Relaxed crystal structures

InSn2S4 (R-3m), relaxed in r2SCAN:
{"group": "R-3m", "cell": {"a": 3.86, "c": 38.877}, "sites": [["In", "3a", 0, 0, 0], ["Sn", "6c", 0, 0, 0.4258], ["S", "6c", 0, 0, 0.1275], ["S", "6c", 0, 0, 0.2959]]}

InSn4Te5 (I4/m), relaxed in r2SCAN:
{"group": "I4/m", "cell": {"a": 10.035, "c": 6.333}, "sites": [["In", "2a", 0, 0, 0], ["Sn", "8h", 0.1994, 0.4027, 0], ["Te", "2b", 0, 0, 0.5], ["Te", "8h", 0.1997, 0.4008, 0.5]]}
